Relaxed crystal structures

TiV15O24 (P1), relaxed in r2SCAN+U:
{"group": "P1", "cell": {"a": 5.462, "b": 8.994, "c": 8.998, "alpha": 68, "beta": 84.25, "gamma": 84.41}, "sites": [["Ti", "1a", 0.0021, 0.0034, 0.0002], ["V", "1a", 0.0042, 0.5036, 0.504], ["V", "1a", 0.0092, 0.2542, 0.2535], ["V", "1a", 0.0162, 0.7558, 0.7542], ["V", "1a", 0.407, 0.1078, 0.1012], ["V", "1a", 0.4026, 0.8511, 0.8496], ["V", "1a", 0.404, 0.3541, 0.353], ["V", "1a", 0.4023, 0.5995, 0.6045], ["V", "1a", 0.5065, 0.2521, 0.7523], ["V", "1a", 0.507, 0.5069, 0.0026], ["V", "1a", 0.5068, 0.7543, 0.255], ["V", "1a", 0.512, 0.0033, 0.5035], ["V", "1a", 0.901, 0.6018, 0.1043], ["V", "1a", 0.9066, 0.0989, 0.6008], ["V", "1a", 0.9059, 0.3557, 0.853], ["V", "1a", 0.9066, 0.8521, 0.3556], ["O", "1a", 0.047, 0.8076, 0.9624], ["O", "1a", 0.0537, 0.2032, 0.0574], ["O", "1a", 0.0531, 0.3, 0.4545], ["O", "1a", 0.0583, 0.7037, 0.5556], ["O", "1a", 0.1964, 0.393, 0.7085], ["O", "1a", 0.207, 0.4614, 0.1461], ["O", "1a", 0.2092, 0.9605, 0.6453], ["O", "1a", 0.2081, 0.9, 0.2064], ["O", "1a", 0.3534, 0.0549, 0.9033], ["O", "1a", 0.3563, 0.5489, 0.4038], ["O", "1a", 0.3658, 0.6453, 0.8035], ["O", "1a", 0.3615, 0.1525, 0.3033], ["O", "1a", 0.5513, 0.3024, 0.954], ["O", "1a", 0.5573, 0.2082, 0.5556], ["O", "1a", 0.5588, 0.8022, 0.4526], ["O", "1a", 0.5551, 0.7071, 0.0583], ["O", "1a", 0.7065, 0.3978, 0.2076], ["O", "1a", 0.7025, 0.455, 0.6485], ["O", "1a", 0.7085, 0.9009, 0.7054], ["O", "1a", 0.7138, 0.9615, 0.1436], ["O", "1a", 0.859, 0.6497, 0.3062], ["O", "1a", 0.8597, 0.0501, 0.3983], ["O", "1a", 0.8559, 0.5502, 0.9027], ["O", "1a", 0.8635, 0.145, 0.812]]}

Ni2V4O9 (P-1), relaxed in r2SCAN+U:
{"group": "P-1", "cell": {"a": 5.002, "b": 5.031, "c": 13.804, "alpha": 90.95, "beta": 89.06, "gamma": 120.9}, "sites": [["Ni", "2i", -0.0106, -0.0136, 0.1478], ["Ni", "2i", 0.6557, 0.3237, 0.1837], ["V", "2i", 0.3397, 0.6608, 0.0186], ["V", "2i", 0.3168, 0.6467, 0.312], ["V", "2i", 0.0055, 0.0022, 0.3467], ["V", "2i", 0.6673, 0.3309, 0.4832], ["O", "2i", 0.3548, 0.3386, 0.0784], ["O", "2i", 0.6371, -0.0023, 0.0784], ["O", "2i", 0.9654, 0.6138, 0.0794], ["O", "2i", 0.2979, -0.0226, 0.2555], ["O", "2i", 0.0118, 0.3198, 0.251], ["O", "2i", 0.6814, 0.6911, 0.2539], ["O", "2i", 0.0316, 0.6649, 0.4168], ["O", "2i", 0.3338, 0.3578, 0.4167], ["O", "2i", 0.6371, 0.967, 0.4154]]}
